Relaxed structures from a DFT study of Pb on Al's site in Al2O3 (R-3c)

They can include metastable forms, forms that only their symmetry keeps from distorting, and reference structures, such as a clean host or a free molecule. Many lattices were held, and may come from another functional. Learned potentials proposed many of the starting structures, and made any amorphous part.

A supercell with the defect (75 Al, 114 O and 1 Pb atoms, charge -1), relaxed in r2SCAN:
190
Lattice="4.7596 10.9917 -4.3321 7.1393 -9.6178 -4.3321 -11.8989 -1.374 -4.3321" pbc="T T T"
Al -0.007 0.001 -11.073
Al -0.011 -2.739 -10.585
Al -2.382 1.36 -10.585
Al 2.378 1.365 -10.589
O -3.113 -5.391 -9.755
O -0.913 -4.148 -9.788
O -3.097 -2.867 -9.766
O 1.645 -2.853 -9.754
O 4.034 -1.251 -9.75
O -0.728 -1.249 -9.766
O -3.314 -0.006 -9.766
O 1.466 0 -9.755
O 6.226 0.005 -9.761
O -0.711 1.283 -9.788
O -3.112 2.852 -9.754
O 4.033 1.265 -9.75
O 1.653 2.829 -9.74
O -0.931 4.115 -9.749
O -3.142 5.358 -9.741
Al -4.759 -5.503 -8.905
Al 0 -5.488 -8.911
Al 2.386 -1.37 -8.905
Al 7.139 -1.372 -8.906
Al -0.007 2.744 -8.911
Al 4.758 2.744 -8.901
Al -4.766 2.751 -8.905
Al -2.447 6.848 -8.905
Al -2.38 -1.374 -8.826
Al -4.76 -8.249 -8.421
Al -2.376 -4.126 -8.44
Al 2.388 -4.115 -8.424
Al -4.766 -0.001 -8.44
Al 0.002 0.006 -8.44
Al 4.764 0.002 -8.421
Al 9.519 0 -8.431
Al -2.39 4.125 -8.424
Al 2.371 4.082 -8.423
Al -4.773 8.257 -8.417
O -1.552 -2.692 -7.694
O -3.936 -1.431 -7.695
O -1.652 0.002 -7.695
O -3.837 -9.623 -7.59
O -6.413 -8.362 -7.591
O -1.661 -8.355 -7.578
O -4.035 -6.777 -7.58
O 0.718 -6.752 -7.572
O -6.227 -5.52 -7.597
O -1.466 -5.503 -7.578
O 3.305 -5.475 -7.561
O -4.05 -4.27 -7.612
O 0.744 -4.25 -7.591
O 5.504 -4.224 -7.582
O -6.433 -2.642 -7.591
O 3.134 -2.632 -7.597
O 7.876 -2.633 -7.588
O 0.964 -1.373 -7.612
O 5.689 -1.373 -7.591
O 10.441 -1.372 -7.597
O -6.412 -0.101 -7.578
O 3.127 -0.107 -7.58
O 7.87 -0.111 -7.597
O -4.053 1.521 -7.612
O 0.738 1.482 -7.578
O 5.492 1.489 -7.59
O 10.247 1.484 -7.597
O 3.306 2.739 -7.577
O 8.061 2.739 -7.589
O -6.231 2.761 -7.58
O -1.451 2.77 -7.591
O -4.047 4.031 -7.597
O 0.729 3.998 -7.572
O 5.484 4.01 -7.575
O -6.415 5.613 -7.592
O -1.671 5.599 -7.562
O 3.105 5.585 -7.58
O -3.854 6.878 -7.582
O -6.417 8.137 -7.588
O -1.671 8.129 -7.572
O -4.029 9.733 -7.575
O 0.905 6.831 -7.512
Al -4.788 -2.784 -6.776
Al 0.045 -2.754 -6.776
Al -2.397 1.416 -6.776
Al -7.14 -6.883 -6.738
Al -2.393 -6.877 -6.734
Al 2.368 -6.845 -6.718
Al 4.771 -2.742 -6.738
Al 9.524 -2.742 -6.741
Al -7.139 1.389 -6.734
Al 2.392 1.366 -6.734
Al 7.142 1.367 -6.741
Al -4.771 5.503 -6.738
Al -0.015 5.473 -6.718
Al 4.756 5.492 -6.734
Al -2.382 9.623 -6.734
Al 2.384 -9.598 -6.251
Al -0.009 -5.494 -6.259
Al 4.769 -5.502 -6.256
Al -7.134 -1.367 -6.259
Al 7.153 -1.369 -6.253
Al 0.003 2.74 -6.259
Al -9.526 2.754 -6.257
Al 4.768 2.751 -6.257
Al -2.38 6.881 -6.256
Al 2.361 6.864 -6.251
Al 7.129 6.864 -6.256
Al -4.779 -5.492 -6.247
Al 2.386 -1.392 -6.246
Al -4.747 2.763 -6.246
Pb -2.38 -1.374 -5.78
O 6.384 0.116 -5.456
O 4.036 -9.731 -5.428
O 1.642 -8.136 -5.395
O 6.41 -8.142 -5.429
O -0.92 -6.878 -5.411
O 3.841 -6.864 -5.403
O -3.118 -5.69 -5.403
O 1.646 -5.628 -5.406
O 6.419 -5.616 -5.418
O -5.651 -4.076 -5.443
O -0.73 -4.003 -5.42
O 4.071 -4.026 -5.409
O -3.56 -3.18 -5.389
O 1.595 -2.855 -5.443
O -8.077 -2.733 -5.405
O 6.226 -2.746 -5.422
O -10.246 -1.477 -5.395
O -5.482 -1.488 -5.42
O -0.226 -1.493 -5.389
O 4.041 -1.49 -5.417
O -7.876 0.113 -5.411
O 1.727 0.145 -5.402
O -3.354 0.551 -5.389
O -10.44 1.37 -5.418
O -5.748 1.424 -5.402
O -0.928 1.37 -5.42
O 3.863 1.391 -5.408
O 1.657 2.642 -5.412
O 6.407 2.643 -5.423
O -7.896 2.65 -5.407
O -3.084 2.81 -5.443
O -5.489 4.245 -5.417
O -0.708 4.24 -5.406
O 4.027 4.234 -5.417
O -3.308 5.538 -5.408
O 1.465 5.491 -5.395
O 6.205 5.493 -5.418
O -0.735 6.759 -5.404
O 4.022 6.764 -5.429
O 6.413 8.349 -5.404
O 1.65 8.361 -5.428
O 3.833 9.615 -5.428
Al 4.761 -8.244 -4.574
Al -2.381 -4.221 -4.551
Al 2.432 -4.169 -4.573
Al -9.522 0.003 -4.569
Al 0.086 0.048 -4.551
Al 4.766 -0.004 -4.579
Al -4.845 0.051 -4.551
Al 2.383 4.123 -4.569
Al -2.365 4.191 -4.573
Al 4.758 8.243 -4.574
Al 2.375 -6.889 -4.085
Al -4.81 -2.829 -4.093
Al 0.096 -2.751 -4.093
Al 4.762 -2.758 -4.092
Al -7.17 1.401 -4.09
Al 2.418 1.387 -4.09
Al -2.425 1.459 -4.093
Al 0.019 5.501 -4.085
Al 4.756 5.499 -4.089
O 3.109 -5.402 -3.25
O -1.647 -2.852 -3.3
O -4.026 -1.269 -3.3
O -1.466 0 -3.3
O 3.104 5.386 -3.258
O 0.934 -4.138 -3.24
O 3.126 -2.873 -3.229
O 0.772 -1.258 -3.18
O -6.235 0.014 -3.248
O 3.313 0.006 -3.241
O -4.056 1.297 -3.18
O 0.75 1.271 -3.248
O -1.643 2.878 -3.24
O 3.114 2.868 -3.245
O 0.925 4.119 -3.243
Al -2.38 -1.374 -2.422
Al 2.407 -1.376 -2.386
Al 0.005 2.747 -2.402
Al 0.015 -0.013 -1.919

A supercell with the defect (75 Al, 114 O and 1 Pb atoms, charge +1), relaxed in r2SCAN:
190
Lattice="4.7596 10.9917 -4.3321 7.1393 -9.6178 -4.3321 -11.8989 -1.374 -4.3321" pbc="T T T"
Al 0 0.002 -11.085
Al 0.005 -2.751 -10.597
Al -2.379 1.379 -10.597
Al 2.38 1.371 -10.587
O -0.918 -4.132 -9.761
O -3.105 -2.867 -9.764
O 1.651 -2.859 -9.75
O -0.723 -1.256 -9.764
O -3.309 0.001 -9.764
O 6.223 0.001 -9.755
O -0.722 1.27 -9.761
O -3.109 2.858 -9.75
O -0.926 4.119 -9.752
O -3.113 -5.387 -9.749
O 4.034 -1.26 -9.747
O 1.463 -0.003 -9.749
O 4.031 1.262 -9.744
O 1.651 2.847 -9.742
O -3.117 5.379 -9.749
Al -2.379 -1.374 -8.974
Al -4.767 -5.501 -8.909
Al 0.005 -5.496 -8.911
Al 2.388 -1.378 -8.909
Al 7.137 -1.376 -8.908
Al 4.759 2.745 -8.899
Al -4.76 2.757 -8.909
Al -0.002 2.752 -8.911
Al -2.408 6.863 -8.905
Al -4.759 -8.245 -8.42
Al -2.382 -4.151 -8.449
Al 2.397 -4.127 -8.436
Al -4.784 0.017 -8.449
Al 0.027 0.013 -8.449
Al 4.76 0.001 -8.42
Al 9.519 0 -8.423
Al -2.384 4.139 -8.436
Al 2.377 4.09 -8.418
Al -4.763 8.25 -8.418
O -1.565 -2.673 -7.658
O -3.913 -1.43 -7.658
O -1.661 -0.018 -7.658
O -3.838 -9.618 -7.584
O -6.411 -8.357 -7.586
O -1.658 -8.354 -7.576
O -4.032 -6.762 -7.578
O 0.723 -6.76 -7.575
O -6.22 -5.5 -7.588
O -1.459 -5.499 -7.577
O 3.308 -5.494 -7.579
O 0.754 -4.261 -7.592
O -4.034 -4.243 -7.587
O 5.494 -4.231 -7.583
O -6.446 -2.645 -7.592
O 3.114 -2.637 -7.588
O 7.87 -2.635 -7.587
O 0.933 -1.372 -7.587
O 5.683 -1.374 -7.586
O 10.442 -1.373 -7.588
O -6.412 -0.109 -7.577
O 3.114 -0.111 -7.578
O 7.869 -0.112 -7.589
O -4.037 1.493 -7.587
O 0.732 1.485 -7.577
O 5.489 1.485 -7.584
O 10.247 1.485 -7.589
O 3.305 2.741 -7.576
O 8.062 2.745 -7.587
O -6.219 2.751 -7.578
O -1.447 2.783 -7.592
O -4.032 4.015 -7.589
O 0.733 4.005 -7.575
O 5.488 4.008 -7.575
O -6.411 5.609 -7.587
O -1.655 5.611 -7.579
O 3.112 5.591 -7.574
O 0.918 6.848 -7.55
O -3.842 6.873 -7.583
O -6.413 8.133 -7.587
O -1.664 8.135 -7.575
O -4.032 9.731 -7.576
Al -4.849 -2.809 -6.765
Al 0.098 -2.795 -6.765
Al 9.522 -2.748 -6.753
Al 7.138 1.372 -6.753
Al -2.387 1.483 -6.766
Al -7.141 -6.873 -6.746
Al -2.385 -6.875 -6.735
Al 2.373 -6.856 -6.727
Al 4.764 -2.748 -6.746
Al -7.141 1.381 -6.734
Al 2.387 1.372 -6.735
Al -4.761 5.499 -6.746
Al -0.008 5.482 -6.728
Al 4.763 5.486 -6.728
Al -2.39 9.62 -6.728
Al -4.764 -5.515 -6.256
Al -0.006 -5.511 -6.257
Al 4.762 -5.497 -6.255
Al -7.149 -1.361 -6.257
Al 2.399 -1.369 -6.256
Al 7.135 -1.376 -6.265
Al -9.521 2.75 -6.255
Al 0.016 2.75 -6.257
Al 4.763 2.749 -6.255
Al -4.773 2.762 -6.256
Al -2.38 6.872 -6.255
Al 7.138 6.868 -6.255
Al 2.379 -9.604 -6.235
Al 2.368 6.862 -6.235
Pb -2.379 -1.373 -6.093
O 4.034 -9.73 -5.424
O 1.645 -8.131 -5.403
O 6.409 -8.138 -5.423
O -0.924 -6.874 -5.408
O 3.838 -6.867 -5.413
O -3.113 -5.639 -5.406
O 1.645 -5.611 -5.412
O 6.411 -5.611 -5.414
O -5.539 -4.036 -5.424
O -0.731 -3.994 -5.426
O 4.04 -4.016 -5.417
O -3.419 -2.964 -5.371
O 1.506 -2.779 -5.425
O -8.062 -2.74 -5.411
O 6.219 -2.748 -5.418
O -10.243 -1.481 -5.404
O -5.472 -1.491 -5.425
O -0.483 -1.48 -5.371
O 4.035 -1.488 -5.42
O -7.869 0.115 -5.408
O 1.681 0.123 -5.406
O 6.401 0.113 -5.429
O -3.237 0.321 -5.371
O -10.441 1.374 -5.412
O -5.706 1.394 -5.406
O -0.935 1.363 -5.425
O 3.849 1.38 -5.411
O -7.878 2.643 -5.41
O 1.656 2.636 -5.409
O 6.411 2.641 -5.417
O -3.106 2.694 -5.425
O -5.488 4.238 -5.42
O -0.722 4.23 -5.412
O 4.031 4.233 -5.412
O -3.301 5.506 -5.417
O 1.459 5.49 -5.404
O 6.214 5.497 -5.414
O -0.731 6.756 -5.413
O 4.027 6.763 -5.423
O 1.651 8.358 -5.423
O 6.414 8.354 -5.413
O 3.835 9.616 -5.424
Al 4.76 -8.241 -4.576
Al 2.4 -4.143 -4.573
Al -9.521 0.002 -4.567
Al 4.757 -0.004 -4.579
Al 2.383 4.123 -4.567
Al -2.371 4.15 -4.573
Al 4.763 8.242 -4.576
Al -2.358 -4.211 -4.524
Al -4.848 0.026 -4.523
Al 0.067 0.063 -4.523
Al 2.377 -6.876 -4.086
Al -4.796 -2.786 -4.057
Al 0.051 -2.761 -4.057
Al 4.747 -2.76 -4.104
Al -7.165 1.392 -4.086
Al -2.394 1.425 -4.057
Al 2.409 1.387 -4.086
Al 0.008 5.496 -4.086
Al 4.759 5.496 -4.088
O 3.108 -5.39 -3.251
O -1.652 -2.848 -3.288
O -4.02 -1.268 -3.287
O -1.467 -0.007 -3.288
O 3.109 5.385 -3.252
O 0.927 -4.135 -3.243
O 3.108 -2.865 -3.247
O 0.75 -1.255 -3.218
O -6.232 0.005 -3.242
O 3.304 0.006 -3.243
O -4.047 1.277 -3.218
O 0.742 1.273 -3.242
O -1.641 2.87 -3.243
O 3.114 2.865 -3.243
O 0.925 4.122 -3.243
Al -2.379 -1.374 -2.399
Al 2.396 -1.375 -2.395
Al 0.007 2.756 -2.395
Al 0.012 -0.006 -1.903
